Relaxed structures: P42/mnm Ti2N(110) on P63mc AlN(11-20)

4 cells of Ti2N(110) on 3 of AlN(11-20), with [1-11] along [1-101]; the film is strained by −1.2% and −3.9% in the plane and +1.5% along its normal. The learned potential PET-MAD placed the film on the substrate, for up to three pairs of terminations. DFT then relaxed up to 6 Å on each side of the interface, with the rest of the substrate held and the rest of the film rigid, and the same atoms of each slab alone.

The strained slab of P42/mnm Ti2N(110) alone (32 N and 64 Ti atoms), relaxed in r2SCAN+rVV10:
96
Lattice="4.9718 5.3721 0 -9.9436 5.3721 0 0 0 25.92" pbc="T T F"
N -6.185 3.88 6.584
N 1.273 3.88 6.584
N -7.428 6.566 6.584
N 0.03 6.566 6.584
N -1.214 1.194 6.832
Ti 0.621 1.976 6.824
Ti -4.292 3.098 6.825
N -2.457 3.88 6.832
Ti -8.079 4.662 6.824
Ti -0.622 4.662 6.824
Ti -5.535 5.784 6.825
Ti 1.923 5.784 6.825
N -3.7 6.566 6.832
Ti -1.865 7.348 6.824
Ti -6.778 8.47 6.825
N -4.943 9.252 6.832
Ti -1.835 2.537 8.179
Ti -3.077 5.223 8.179
Ti 4.38 5.223 8.179
Ti -4.32 7.91 8.179
Ti -6.187 3.879 8.806
Ti 1.27 3.88 8.806
Ti -7.43 6.566 8.806
Ti 0.027 6.566 8.806
Ti 0.051 1.746 10.277
N -1.836 2.537 10.283
N 1.892 2.537 10.265
Ti -3.723 3.327 10.275
Ti -1.192 4.432 10.277
N -6.808 5.223 10.265
N -3.079 5.223 10.283
N 0.649 5.223 10.265
N 4.378 5.223 10.283
Ti -4.966 6.013 10.275
Ti 2.491 6.013 10.275
Ti -2.435 7.118 10.277
N -4.322 7.909 10.283
N -0.593 7.909 10.265
Ti -6.209 8.699 10.275
Ti -3.678 9.804 10.277
Ti -6.186 3.88 11.725
Ti 1.272 3.88 11.725
Ti -7.429 6.566 11.725
Ti 0.029 6.566 11.725
Ti -1.837 2.536 12.36
Ti -3.08 5.222 12.36
Ti 4.378 5.222 12.36
Ti -4.323 7.908 12.36
N -1.217 1.194 13.81
Ti 0.633 1.978 13.812
Ti -4.309 3.096 13.814
N -6.188 3.88 13.812
N -2.46 3.88 13.81
N 1.27 3.88 13.812
Ti -8.068 4.664 13.812
Ti -0.61 4.664 13.812
Ti -5.552 5.782 13.814
Ti 1.905 5.782 13.814
N -7.431 6.566 13.812
N -3.703 6.566 13.81
N 0.027 6.566 13.812
Ti -1.853 7.35 13.812
Ti -6.795 8.468 13.814
N -4.946 9.252 13.81
Ti -1.836 2.538 15.226
Ti -3.079 5.224 15.226
Ti 4.379 5.224 15.226
Ti -4.322 7.91 15.226
Ti -6.189 3.879 15.904
Ti 1.269 3.879 15.904
Ti -7.432 6.565 15.904
Ti 0.026 6.565 15.904
Ti 0.043 1.749 17.286
N -1.838 2.535 17.265
Ti -3.72 3.32 17.287
Ti -1.2 4.435 17.286
N -3.081 5.221 17.265
N 4.377 5.221 17.265
Ti -4.963 6.006 17.287
Ti 2.495 6.006 17.287
Ti -2.443 7.121 17.286
N -4.324 7.907 17.265
Ti -6.205 8.692 17.287
Ti -3.686 9.807 17.286
N 1.89 2.535 17.406
N -6.811 5.221 17.406
N 0.647 5.221 17.406
N -0.596 7.907 17.406
Ti -6.191 3.877 18.78
Ti 1.266 3.877 18.78
Ti -7.434 6.563 18.78
Ti 0.023 6.563 18.78
Ti -1.842 2.529 19.281
Ti -3.085 5.215 19.281
Ti 4.372 5.215 19.281
Ti -4.328 7.901 19.281
